Relaxed surfaces of Zr3Ge (P42/n)

Miller indices refer to the conventional cell with roughly a = 11.1 Å, c = 5.5 Å. A slab's termination, or an adsorbate's site, needn't be the most stable one. Unless it was free, the lattice is the bulk crystal's, which may come from another functional.

A (110) slab with Zr20 beyond the crystal's formula (16 Ge and 68 Zr atoms), relaxed in r2SCAN:
84
Lattice="10.9503 0 0 0 15.7096 0 0 0 25.8155" pbc="T T F"
Zr 1.595 3.77 7.723
Zr 3.88 11.624 7.723
Zr 1.582 6.84 8.614
Zr 3.893 14.695 8.614
Zr 6.964 7.233 8.688
Zr 9.462 15.087 8.688
Zr 4.307 5.318 8.94
Zr 1.168 13.173 8.94
Zr 10.022 5.377 9.023
Zr 6.404 13.232 9.023
Zr 6.825 0.735 9.211
Zr 9.6 8.59 9.211
Zr 1.345 0.792 9.269
Zr 9.671 2.388 9.336
Zr 4.13 8.647 9.269
Zr 6.754 10.243 9.336
Zr 3.954 2.386 9.359
Zr 1.521 10.241 9.359
Zr 7.026 4.094 10.429
Zr 9.4 11.949 10.429
Zr 1.56 4.084 10.523
Zr 3.915 11.939 10.523
Ge 2.969 6.57 10.989
Ge 8.436 6.57 10.968
Ge 2.506 14.425 10.989
Ge 7.989 14.424 10.968
Zr 0.193 6.961 11.541
Zr 5.68 6.96 11.523
Zr 5.282 14.816 11.541
Zr 10.746 14.815 11.523
Ge 5.661 1.895 11.613
Ge 10.764 9.75 11.613
Ge 0.181 1.893 11.683
Ge 5.294 9.748 11.683
Zr 2.882 1.298 12.039
Zr 8.335 1.303 11.996
Zr 2.594 9.153 12.039
Zr 8.091 9.158 11.996
Zr 4.197 4.198 12.053
Zr 9.609 4.199 12.136
Zr 1.278 12.053 12.053
Zr 6.816 12.054 12.136
Zr 6.816 3.656 13.679
Zr 9.609 11.51 13.679
Zr 1.278 3.657 13.763
Zr 2.594 6.557 13.776
Zr 8.091 6.552 13.82
Zr 4.197 11.512 13.763
Zr 2.882 14.412 13.776
Zr 8.335 14.407 13.82
Ge 5.294 5.962 14.132
Ge 0.181 13.817 14.132
Ge 10.764 5.959 14.203
Ge 5.661 13.814 14.203
Zr 5.282 0.893 14.274
Zr 10.746 0.894 14.292
Zr 0.193 8.748 14.274
Zr 5.68 8.749 14.292
Ge 2.506 1.285 14.826
Ge 7.989 1.285 14.848
Ge 2.969 9.14 14.826
Ge 8.436 9.14 14.848
Zr 3.915 3.771 15.293
Zr 1.56 11.625 15.293
Zr 9.4 3.761 15.387
Zr 7.026 11.616 15.387
Zr 1.521 5.469 16.456
Zr 6.754 5.467 16.479
Zr 4.13 7.063 16.547
Zr 3.954 13.323 16.456
Zr 9.671 13.321 16.479
Zr 1.345 14.917 16.547
Zr 9.6 7.119 16.604
Zr 6.825 14.974 16.604
Zr 6.404 2.478 16.793
Zr 10.022 10.333 16.793
Zr 1.168 2.537 16.876
Zr 4.307 10.392 16.876
Zr 9.462 0.622 17.128
Zr 6.964 8.477 17.128
Zr 3.893 1.015 17.202
Zr 1.582 8.87 17.202
Zr 3.88 4.085 18.093
Zr 1.595 11.94 18.093

A (110) slab with Zr18 beyond the crystal's formula (32 Ge and 114 Zr atoms), relaxed in r2SCAN:
146
Lattice="10.9503 0 0 0 15.7096 0 0 0 33.6703" pbc="T T F"
Zr 4.08 11.559 7.725
Zr 1.481 7.222 8.714
Zr 6.934 7.179 8.691
Zr 3.947 14.728 8.672
Zr 9.497 15.047 8.724
Zr 10.008 5.46 9.03
Zr 1.111 13.213 9.007
Zr 4.537 5.432 9.061
Zr 6.429 13.201 9.05
Zr 1.326 0.663 9.237
Zr 6.81 0.721 9.229
Zr 9.652 8.554 9.198
Zr 9.575 2.313 9.343
Zr 4.129 8.644 9.286
Zr 6.709 10.272 9.324
Zr 4.112 2.305 9.359
Zr 1.518 10.246 9.374
Zr 1.546 4.091 10.378
Zr 7.021 4.08 10.355
Zr 3.913 11.93 10.529
Zr 9.412 11.951 10.451
Ge 2.942 6.552 11.003
Ge 8.42 6.569 10.968
Ge 2.527 14.406 11.029
Ge 8.009 14.41 10.993
Ge 0.195 1.909 11.619
Ge 5.673 1.9 11.61
Zr 0.177 6.948 11.565
Zr 5.666 6.941 11.562
Ge 10.766 9.756 11.613
Zr 5.298 14.821 11.569
Zr 10.775 14.81 11.579
Ge 5.288 9.749 11.683
Zr 2.867 1.291 12.003
Zr 8.342 1.286 11.997
Zr 4.156 4.182 12.041
Zr 9.624 4.195 12.043
Zr 8.097 9.152 11.984
Zr 2.601 9.127 12.056
Zr 1.303 12.04 12.115
Zr 6.823 12.045 12.117
Zr 1.316 3.648 13.681
Zr 6.803 3.646 13.676
Zr 9.621 11.505 13.696
Zr 2.583 6.53 13.814
Zr 8.062 6.543 13.792
Zr 4.159 11.492 13.775
Zr 2.903 14.39 13.825
Zr 8.374 14.394 13.81
Zr 5.306 0.893 14.22
Zr 10.778 0.891 14.223
Ge 5.284 5.916 14.169
Ge 10.752 5.924 14.167
Zr 0.166 8.749 14.234
Ge 0.201 13.78 14.195
Ge 5.678 13.782 14.185
Zr 5.651 8.737 14.255
Ge 2.524 1.284 14.833
Ge 8 1.285 14.828
Ge 8.423 9.14 14.832
Ge 2.95 9.127 14.868
Zr 3.914 3.738 15.334
Zr 9.387 3.741 15.332
Zr 1.56 11.59 15.369
Zr 7.038 11.601 15.368
Zr 9.532 7.031 16.546
Zr 1.176 5.405 16.632
Zr 6.666 5.406 16.637
Zr 4.079 7.029 16.55
Zr 1.409 14.894 16.561
Zr 6.889 14.894 16.561
Zr 4.306 13.266 16.656
Zr 9.766 13.266 16.654
Zr 1.169 2.444 17.014
Zr 6.66 2.443 17.017
Zr 4.299 10.305 17.038
Zr 9.76 10.304 17.033
Zr 4.066 0.816 17.109
Zr 9.536 0.815 17.109
Zr 1.397 8.68 17.12
Zr 6.894 8.679 17.125
Zr 3.915 4.12 18.302
Zr 9.387 4.109 18.302
Zr 1.561 11.972 18.336
Zr 7.039 11.968 18.339
Ge 2.525 6.583 18.802
Ge 8.002 6.569 18.838
Ge 2.951 14.425 18.837
Ge 8.426 14.424 18.842
Zr 5.309 6.96 19.436
Zr 10.775 6.973 19.416
Zr 0.169 14.816 19.45
Zr 5.647 14.819 19.447
Ge 5.274 1.93 19.476
Ge 10.748 1.927 19.486
Ge 0.191 9.794 19.502
Ge 5.674 9.785 19.503
Zr 2.572 1.319 19.845
Zr 8.051 1.315 19.861
Zr 1.316 4.218 19.895
Zr 2.893 9.179 19.856
Zr 8.364 9.166 19.878
Zr 6.805 4.205 19.974
Zr 4.159 12.061 19.989
Zr 9.623 12.064 19.995
Zr 4.172 3.67 21.556
Zr 9.603 3.664 21.553
Zr 2.874 6.583 21.614
Zr 1.319 11.527 21.629
Zr 6.802 11.515 21.627
Zr 8.329 6.558 21.686
Zr 2.608 14.419 21.667
Zr 8.084 14.424 21.673
Ge 0.187 5.96 21.987
Zr 0.177 0.889 22.101
Zr 5.65 0.9 22.091
Ge 5.66 5.954 22.057
Zr 5.298 8.761 22.106
Zr 10.759 8.769 22.109
Ge 5.28 13.801 22.052
Ge 10.753 13.809 22.061
Ge 2.948 1.304 22.641
Ge 8.416 1.299 22.677
Ge 8.006 9.14 22.702
Ge 2.533 9.158 22.667
Zr 1.562 3.78 23.141
Zr 7.013 3.759 23.219
Zr 3.929 11.618 23.292
Zr 9.405 11.629 23.315
Zr 9.716 5.437 24.347
Zr 3.957 5.463 24.296
Zr 1.363 13.405 24.311
Zr 6.85 13.396 24.327
Zr 1.346 7.066 24.384
Zr 4.149 15.046 24.433
Zr 9.616 14.989 24.442
Zr 6.774 7.156 24.473
Zr 9.997 2.509 24.62
Zr 6.418 10.25 24.64
Zr 0.938 10.277 24.609
Zr 4.364 2.497 24.663
Zr 6.928 0.663 24.946
Zr 1.529 0.982 24.999
Zr 3.994 8.487 24.956
Zr 9.491 8.531 24.98
Zr 1.395 4.15 25.945

A (110) slab with Ge3Zr beyond the crystal's formula (16 Ge and 40 Zr atoms), relaxed in r2SCAN:
56
Lattice="5.4751 0 0 0 15.7096 0 0 0 27.7489" pbc="T T F"
Zr 1.474 4.15 7.803
Zr 4.001 12.004 7.803
Ge 2.825 6.514 8.025
Ge 2.65 14.369 8.025
Ge 0.112 1.86 8.587
Zr 0.064 6.916 8.634
Ge 5.363 9.715 8.587
Zr 5.411 14.771 8.634
Zr 2.812 1.27 9.003
Zr 2.663 9.125 9.003
Zr 4.139 4.196 9.216
Zr 1.336 12.051 9.216
Zr 1.322 3.65 10.77
Zr 2.59 6.528 10.826
Zr 4.153 11.505 10.77
Zr 2.885 14.383 10.826
Zr 5.318 0.882 11.232
Ge 5.284 5.943 11.248
Zr 0.157 8.737 11.232
Ge 0.191 13.798 11.248
Ge 2.543 1.27 11.834
Ge 2.932 9.124 11.834
Zr 3.955 3.734 12.416
Zr 1.52 11.589 12.416
Zr 4.067 7.049 13.62
Zr 1.408 14.904 13.62
Zr 1.188 5.428 13.711
Zr 4.288 13.283 13.711
Zr 1.188 2.427 14.037
Zr 4.288 10.282 14.037
Zr 4.067 0.806 14.129
Zr 1.408 8.661 14.129
Zr 3.955 4.121 15.333
Zr 1.52 11.976 15.333
Ge 2.543 6.585 15.914
Ge 2.932 14.44 15.914
Ge 5.284 1.912 16.501
Zr 5.318 6.972 16.517
Ge 0.191 9.767 16.501
Zr 0.157 14.827 16.517
Zr 2.59 1.327 16.923
Zr 2.885 9.182 16.923
Zr 1.322 4.205 16.979
Zr 4.153 12.06 16.979
Zr 4.139 3.659 18.533
Zr 1.336 11.514 18.533
Zr 2.812 6.585 18.745
Zr 2.663 14.44 18.745
Zr 0.064 0.938 19.115
Zr 5.411 8.793 19.115
Ge 0.112 5.994 19.162
Ge 5.363 13.849 19.162
Ge 2.825 1.34 19.724
Ge 2.65 9.195 19.724
Zr 1.474 3.705 19.946
Zr 4.001 11.56 19.946

A (110) slab with Zr8 beyond the crystal's formula (16 Ge and 56 Zr atoms), relaxed in r2SCAN:
72
Lattice="5.4751 0 0 0 15.7096 0 0 0 31.2722" pbc="T T F"
Zr 1.482 7.169 7.524
Zr 3.993 15.023 7.524
Zr 4.536 5.432 7.872
Zr 0.939 13.287 7.872
Zr 1.297 0.698 8.04
Zr 4.178 8.553 8.04
Zr 4.083 2.318 8.159
Zr 1.392 10.173 8.159
Zr 1.549 4.078 9.189
Zr 3.926 11.933 9.189
Ge 2.951 6.547 9.81
Ge 2.525 14.402 9.81
Ge 0.185 1.904 10.428
Zr 0.19 6.948 10.379
Ge 5.29 9.759 10.428
Zr 5.285 14.803 10.379
Zr 2.853 1.281 10.806
Zr 2.623 9.136 10.806
Zr 4.15 4.183 10.872
Zr 1.325 12.038 10.872
Zr 1.322 3.646 12.494
Zr 4.154 11.501 12.494
Zr 2.584 6.535 12.621
Zr 2.891 14.39 12.621
Zr 5.3 0.893 13.034
Ge 5.282 5.922 12.982
Zr 0.175 8.748 13.034
Ge 0.193 13.777 12.982
Ge 2.521 1.284 13.638
Ge 2.954 9.139 13.638
Zr 3.912 3.741 14.149
Zr 1.563 11.596 14.149
Zr 1.18 5.407 15.448
Zr 4.066 7.035 15.356
Zr 4.295 13.262 15.448
Zr 1.409 14.89 15.356
Zr 1.18 2.448 15.824
Zr 4.295 10.302 15.824
Zr 4.066 0.82 15.916
Zr 1.409 8.675 15.916
Zr 3.912 4.114 17.123
Zr 1.563 11.969 17.123
Ge 2.521 6.571 17.634
Ge 2.954 14.425 17.634
Zr 5.3 6.962 18.238
Zr 0.175 14.817 18.238
Ge 5.282 1.932 18.29
Ge 0.193 9.787 18.29
Zr 2.584 1.32 18.652
Zr 2.891 9.174 18.652
Zr 1.322 4.209 18.779
Zr 4.154 12.064 18.779
Zr 4.15 3.672 20.4
Zr 1.325 11.527 20.4
Zr 2.853 6.573 20.466
Zr 2.623 14.428 20.466
Ge 0.185 5.951 20.845
Ge 5.29 13.806 20.845
Zr 0.19 0.906 20.894
Zr 5.285 8.761 20.894
Ge 2.951 1.308 21.462
Ge 2.525 9.163 21.462
Zr 1.549 3.776 22.083
Zr 3.926 11.631 22.083
Zr 4.083 5.537 23.113
Zr 1.392 13.392 23.113
Zr 1.297 7.157 23.232
Zr 4.178 15.012 23.232
Zr 4.536 2.423 23.4
Zr 0.939 10.278 23.4
Zr 1.482 0.686 23.748
Zr 3.993 8.541 23.748

A (110) slab with Zr22 beyond the crystal's formula (16 Ge and 70 Zr atoms), relaxed in r2SCAN:
86
Lattice="10.9503 0 0 0 15.7096 0 0 0 25.8155" pbc="T T F"
Zr 1.233 3.635 7.695
Zr 6.999 3.718 7.702
Zr 9.597 11.522 7.72
Zr 1.501 6.775 8.601
Zr 9.415 14.634 8.591
Zr 6.952 7.01 8.659
Zr 4.036 15.116 8.668
Zr 4.408 5.336 8.95
Zr 9.848 5.326 8.969
Zr 0.966 13.208 9.019
Zr 6.569 13.225 8.962
Zr 1.393 0.835 9.25
Zr 6.852 0.766 9.242
Zr 4.16 8.505 9.195
Zr 4.119 2.399 9.301
Zr 9.591 2.413 9.271
Zr 9.58 8.7 9.263
Zr 6.975 10.2 9.35
Zr 1.214 10.29 9.301
Zr 3.915 11.946 10.421
Zr 1.588 4.055 10.462
Zr 7.091 4.064 10.457
Zr 9.379 11.927 10.514
Ge 2.948 6.569 10.956
Ge 8.424 6.588 10.988
Ge 2.536 14.425 10.974
Ge 8 14.419 10.966
Zr 0.191 6.944 11.526
Zr 5.647 6.954 11.542
Zr 5.293 14.823 11.524
Zr 10.769 14.825 11.533
Ge 0.176 1.911 11.648
Ge 5.278 9.747 11.616
Ge 5.66 1.908 11.661
Ge 10.762 9.743 11.672
Zr 2.867 1.287 12.035
Zr 8.356 1.292 12.024
Zr 2.603 9.16 11.977
Zr 8.062 9.153 12.048
Zr 6.748 12.052 12.047
Zr 4.134 4.205 12.119
Zr 9.596 4.204 12.123
Zr 1.34 12.055 12.131
Zr 1.341 3.65 13.697
Zr 6.829 3.651 13.693
Zr 4.136 11.509 13.684
Zr 2.608 6.568 13.78
Zr 8.069 6.563 13.792
Zr 9.677 11.512 13.769
Zr 2.872 14.404 13.838
Zr 8.364 14.411 13.767
Ge 5.663 13.822 14.143
Ge 5.3 5.944 14.168
Ge 10.765 5.947 14.154
Ge 0.197 13.817 14.199
Zr 5.284 0.91 14.289
Zr 10.779 0.9 14.273
Zr 0.182 8.741 14.291
Zr 5.656 8.739 14.282
Ge 8.002 1.266 14.828
Ge 2.939 9.14 14.841
Ge 8.425 9.145 14.85
Ge 2.527 1.286 14.86
Zr 7.046 11.637 15.301
Zr 3.887 3.8 15.353
Zr 9.335 3.791 15.358
Zr 1.561 11.618 15.394
Zr 6.834 5.442 16.544
Zr 1.357 5.456 16.514
Zr 4.261 13.275 16.514
Zr 9.45 13.365 16.466
Zr 4.082 7.02 16.566
Zr 9.573 7.089 16.573
Zr 6.845 14.865 16.552
Zr 1.315 15.059 16.621
Zr 6.577 2.529 16.846
Zr 4.509 10.356 16.796
Zr 1.067 2.519 16.865
Zr 9.856 10.34 16.854
Zr 1.439 8.448 17.148
Zr 9.474 0.844 17.156
Zr 3.974 1.08 17.214
Zr 7.011 8.93 17.224
Zr 9.426 4.137 18.113
Zr 4.242 4.22 18.121
Zr 6.828 12.042 18.095

A (110) slab with GeZr beyond the crystal's formula (32 Ge and 94 Zr atoms), relaxed in r2SCAN:
126
Lattice="10.9503 0 0 0 15.7096 0 0 0 29.0709" pbc="T T F"
Zr 6.77 11.468 7.743
Zr 4.198 3.605 7.782
Zr 9.686 3.625 7.768
Zr 2.925 6.513 7.836
Zr 8.398 6.503 7.825
Zr 8.07 14.358 7.786
Ge 5.656 5.94 7.878
Ge 0.17 5.993 7.877
Ge 5.284 13.776 7.852
Ge 10.781 13.803 7.923
Zr 2.511 14.377 7.884
Zr 5.555 0.843 8.121
Zr 0.091 0.875 8.079
Zr 5.389 8.717 8.105
Zr 10.911 8.738 8.11
Ge 2.848 1.294 8.516
Ge 8.33 1.301 8.501
Ge 2.632 9.153 8.515
Ge 8.124 9.168 8.486
Zr 1.529 3.798 9.135
Zr 7.013 3.79 9.146
Zr 4.052 11.541 9.138
Zr 9.333 11.727 9.177
Zr 1.364 7.1 10.333
Zr 6.856 7.077 10.318
Zr 4.091 14.893 10.322
Zr 9.583 14.948 10.346
Zr 4.247 5.371 10.432
Zr 9.715 5.383 10.431
Zr 6.718 13.233 10.409
Zr 1.167 13.254 10.482
Zr 6.68 10.316 10.75
Zr 4.268 2.437 10.776
Zr 9.735 2.456 10.775
Zr 1.259 10.274 10.832
Zr 1.404 0.78 10.873
Zr 6.891 0.804 10.873
Zr 4.074 8.669 10.877
Zr 9.562 8.663 10.86
Zr 1.511 4.126 12.111
Zr 6.992 4.125 12.117
Zr 3.932 11.944 12.067
Zr 9.439 11.992 12.098
Ge 2.919 6.576 12.602
Ge 8.393 6.593 12.595
Ge 2.552 14.428 12.607
Ge 8.024 14.444 12.604
Ge 0.198 1.927 13.247
Ge 5.671 1.92 13.249
Zr 0.135 6.987 13.233
Zr 5.614 6.974 13.23
Ge 5.287 9.785 13.244
Zr 5.329 14.818 13.225
Zr 10.809 14.822 13.242
Ge 10.759 9.794 13.257
Zr 8.071 9.17 13.648
Zr 2.882 1.31 13.655
Zr 8.362 1.314 13.662
Zr 4.155 4.202 13.703
Zr 9.632 4.21 13.702
Zr 2.597 9.167 13.65
Zr 1.33 12.062 13.716
Zr 6.81 12.062 13.716
Zr 6.794 3.645 15.369
Zr 1.32 3.652 15.368
Zr 2.593 6.545 15.416
Zr 8.063 6.541 15.409
Zr 4.145 11.502 15.355
Zr 9.616 11.503 15.354
Zr 2.878 14.397 15.42
Zr 8.354 14.394 15.423
Zr 5.341 0.868 15.838
Zr 10.811 0.881 15.841
Ge 5.277 5.928 15.824
Ge 10.755 5.935 15.822
Zr 0.146 8.747 15.846
Zr 5.617 8.742 15.829
Ge 0.189 13.78 15.827
Ge 5.666 13.771 15.814
Ge 2.556 1.278 16.469
Ge 8.033 1.262 16.476
Ge 2.923 9.137 16.464
Ge 8.402 9.121 16.466
Zr 3.964 3.729 16.96
Zr 9.433 3.73 16.954
Zr 1.543 11.62 17.004
Zr 6.987 11.572 16.973
Zr 4.071 7.074 18.198
Zr 9.535 7.051 18.198
Zr 4.217 13.29 18.239
Zr 1.401 14.896 18.194
Zr 6.864 14.902 18.211
Zr 1.207 5.418 18.294
Zr 6.691 5.399 18.296
Zr 9.745 13.248 18.321
Zr 1.228 2.484 18.639
Zr 6.71 2.472 18.64
Zr 4.309 10.311 18.589
Zr 4.111 0.755 18.738
Zr 6.842 8.617 18.725
Zr 1.384 8.672 18.748
Zr 9.708 10.331 18.662
Zr 9.57 0.778 18.753
Zr 3.946 4.057 19.936
Zr 9.412 4.065 19.925
Zr 7.092 11.838 19.894
Zr 1.423 12.023 19.933
Ge 2.627 6.561 20.555
Ge 8.095 6.554 20.57
Ge 2.843 14.411 20.556
Ge 8.301 14.396 20.585
Zr 5.385 6.98 20.992
Zr 10.871 7.012 20.95
Zr 0.086 14.848 20.966
Zr 5.515 14.827 20.961
Ge 5.645 9.762 21.148
Zr 2.55 1.342 21.235
Zr 8.027 1.351 21.246
Ge 5.305 1.862 21.194
Ge 10.77 1.915 21.193
Zr 2.964 9.187 21.187
Ge 0.191 9.789 21.219
Zr 1.277 4.25 21.289
Zr 6.74 4.23 21.303
Zr 8.355 9.206 21.285
Zr 9.656 12.096 21.328

A (110) slab with Ge6 beyond the crystal's formula (32 Ge and 78 Zr atoms), relaxed in r2SCAN:
110
Lattice="10.9503 0 0 0 15.7096 0 0 0 27.7489" pbc="T T F"
Zr 1.458 4.161 7.801
Zr 3.985 12.028 7.82
Zr 9.473 12.007 7.814
Ge 2.857 6.516 8.014
Ge 2.624 14.386 8.026
Ge 8.099 14.37 8.015
Ge 8.285 6.54 8.1
Ge 0.068 1.896 8.598
Ge 5.58 1.886 8.649
Zr 0.045 6.917 8.647
Zr 5.565 6.989 8.628
Ge 5.353 9.73 8.584
Ge 10.842 9.717 8.608
Zr 5.389 14.794 8.627
Zr 10.86 14.781 8.643
Zr 2.795 1.285 9.008
Zr 2.666 9.123 9.007
Zr 8.136 9.148 9.022
Zr 8.255 1.215 9.053
Zr 4.06 4.172 9.228
Zr 9.538 4.252 9.162
Zr 1.334 12.06 9.222
Zr 6.806 12.052 9.22
Zr 6.817 3.61 10.683
Zr 1.32 3.649 10.757
Zr 2.596 6.52 10.832
Zr 4.14 11.509 10.779
Zr 9.636 11.511 10.785
Zr 2.878 14.387 10.827
Zr 8.355 14.372 10.834
Zr 8.071 6.565 10.885
Zr 10.783 0.884 11.225
Ge 5.3 5.909 11.185
Ge 10.755 5.929 11.246
Zr 0.156 8.722 11.249
Zr 5.624 8.731 11.232
Ge 5.655 13.798 11.246
Zr 5.316 0.887 11.256
Ge 0.191 13.8 11.256
Ge 2.532 1.263 11.841
Ge 8.013 1.27 11.847
Ge 2.93 9.123 11.845
Ge 8.409 9.151 11.854
Zr 3.945 3.722 12.388
Zr 9.377 3.749 12.386
Zr 1.529 11.598 12.434
Zr 7.007 11.604 12.427
Zr 4.079 7.033 13.606
Zr 9.552 7.053 13.625
Zr 1.412 14.908 13.616
Zr 6.876 14.891 13.624
Zr 1.186 5.428 13.705
Zr 6.675 5.407 13.674
Zr 4.272 13.275 13.704
Zr 9.765 13.278 13.722
Zr 1.203 2.434 14.045
Zr 6.661 2.432 14.027
Zr 4.289 10.281 14.044
Zr 4.063 0.802 14.133
Zr 9.549 0.818 14.125
Zr 1.397 8.677 14.143
Zr 6.873 8.656 14.124
Zr 9.75 10.303 14.075
Zr 3.946 4.112 15.315
Zr 9.418 4.105 15.321
Zr 1.53 11.987 15.361
Zr 7.049 11.961 15.363
Ge 2.545 6.586 15.903
Ge 8.017 6.559 15.895
Ge 2.943 14.447 15.908
Ge 8.413 14.439 15.902
Ge 5.284 1.909 16.493
Ge 10.77 1.911 16.503
Zr 5.319 6.987 16.5
Zr 10.801 6.978 16.517
Ge 5.67 9.78 16.503
Zr 0.159 14.823 16.493
Zr 5.642 14.825 16.524
Ge 0.175 9.8 16.564
Zr 2.597 1.323 16.921
Zr 8.071 1.338 16.915
Zr 8.354 9.145 16.864
Zr 2.879 9.189 16.917
Zr 1.336 4.201 16.97
Zr 6.789 4.198 16.964
Zr 4.155 12.061 16.992
Zr 9.608 12.099 17.066
Zr 4.141 3.65 18.527
Zr 9.619 3.658 18.529
Zr 1.416 11.538 18.521
Zr 6.887 11.458 18.587
Zr 2.81 6.587 18.742
Zr 8.29 6.562 18.727
Zr 2.68 14.425 18.741
Zr 8.17 14.494 18.696
Zr 0.087 0.915 19.122
Zr 5.565 0.928 19.106
Ge 5.584 5.993 19.141
Zr 10.861 8.72 19.121
Zr 5.43 8.793 19.102
Ge 10.845 13.823 19.1
Ge 0.122 5.98 19.165
Ge 5.408 13.813 19.151
Ge 8.141 9.17 19.649
Ge 2.851 1.324 19.723
Ge 8.326 1.339 19.734
Ge 2.618 9.193 19.734
Zr 1.49 3.681 19.929
Zr 6.953 3.703 19.935
Zr 4.017 11.549 19.948

A (110) slab with Zr12 beyond the crystal's formula (8 Ge and 36 Zr atoms), relaxed in r2SCAN:
44
Lattice="5.4751 0 0 0 15.7096 0 0 0 25.8155" pbc="T T F"
Zr 1.374 3.657 7.712
Zr 4.101 11.512 7.712
Zr 1.481 6.837 8.603
Zr 3.994 14.692 8.603
Zr 4.351 5.319 8.934
Zr 1.124 13.174 8.934
Zr 1.438 0.82 9.251
Zr 4.144 2.384 9.272
Zr 4.037 8.675 9.251
Zr 1.331 10.239 9.272
Zr 1.604 4.06 10.468
Zr 3.871 11.915 10.468
Ge 2.935 6.577 10.957
Ge 2.54 14.431 10.957
Zr 0.164 6.967 11.519
Zr 5.311 14.821 11.519
Ge 0.194 1.902 11.658
Ge 5.281 9.757 11.658
Zr 2.894 1.294 12.044
Zr 2.582 9.149 12.044
Zr 4.132 4.207 12.116
Zr 1.343 12.062 12.116
Zr 1.343 3.648 13.7
Zr 4.132 11.503 13.7
Zr 2.582 6.561 13.772
Zr 2.894 14.416 13.772
Ge 5.281 5.953 14.158
Ge 0.194 13.807 14.158
Zr 5.311 0.888 14.296
Zr 0.164 8.743 14.296
Ge 2.54 1.278 14.858
Ge 2.935 9.133 14.858
Zr 3.871 3.795 15.348
Zr 1.604 11.649 15.348
Zr 1.331 5.47 16.543
Zr 4.144 13.325 16.543
Zr 4.037 7.034 16.564
Zr 1.438 14.889 16.564
Zr 1.124 2.536 16.881
Zr 4.351 10.391 16.881
Zr 3.994 1.018 17.212
Zr 1.481 8.873 17.212
Zr 4.101 4.198 18.104
Zr 1.374 12.053 18.104

A (110) slab (8 Ge and 24 Zr atoms), relaxed in r2SCAN:
32
Lattice="5.4751 0 0 0 15.7096 0 0 0 21.2161" pbc="T T F"
Zr 4.174 3.6 7.749
Zr 1.301 11.455 7.749
Zr 2.88 6.493 7.836
Zr 2.595 14.347 7.836
Ge 0.147 5.953 7.869
Ge 5.329 13.808 7.869
Zr 0.086 0.871 8.077
Zr 5.389 8.726 8.077
Ge 2.839 1.289 8.517
Ge 2.636 9.144 8.517
Zr 1.486 3.78 9.112
Zr 3.989 11.635 9.112
Zr 1.351 7.117 10.35
Zr 4.124 14.972 10.35
Zr 4.198 5.369 10.454
Zr 1.277 13.223 10.454
Zr 4.198 2.486 10.762
Zr 1.277 10.341 10.762
Zr 1.351 0.737 10.867
Zr 4.124 8.592 10.867
Zr 1.486 4.074 12.104
Zr 3.989 11.929 12.104
Ge 2.839 6.566 12.699
Ge 2.636 14.42 12.699
Zr 0.086 6.984 13.139
Zr 5.389 14.838 13.139
Ge 0.147 1.902 13.347
Ge 5.329 9.757 13.347
Zr 2.88 1.362 13.38
Zr 2.595 9.217 13.38
Zr 4.174 4.255 13.467
Zr 1.301 12.11 13.467

A (110) slab with O added as an adsorbate (8 Ge, 1 O and 24 Zr atoms), relaxed in r2SCAN with the first 16 atoms held:
33
Lattice="5.4751 0 0 0 15.7096 0 0 0 21.2161" pbc="T T F"
Zr 4.174 3.6 6.499
Zr 1.301 11.455 6.499
Ge 0.147 5.953 6.619
Zr 2.88 6.493 6.586
Ge 5.329 13.808 6.619
Zr 2.595 14.347 6.586
Zr 0.086 0.871 6.827
Zr 5.389 8.726 6.827
Ge 2.839 1.289 7.267
Ge 2.636 9.144 7.267
Zr 1.486 3.78 7.862
Zr 3.989 11.635 7.862
Zr 1.351 7.117 9.1
Zr 4.124 14.972 9.1
Zr 4.198 5.369 9.204
Zr 1.277 13.223 9.204
Zr 4.202 2.492 9.527
Zr 1.284 10.334 9.52
Zr 1.338 0.732 9.603
Zr 4.119 8.606 9.608
Zr 3.988 11.928 10.846
Zr 1.412 4.127 10.982
Ge 2.92 6.609 11.404
Ge 2.629 14.403 11.434
Zr 0.135 7.017 11.946
Zr 5.386 14.812 11.878
Ge 0.075 1.851 12.095
Ge 5.345 9.795 12.095
Zr 2.803 1.3 12.15
Zr 2.615 9.234 12.161
Zr 1.311 12.129 12.233
Zr 4.116 4.238 12.321
O 0.41 5.132 12.68
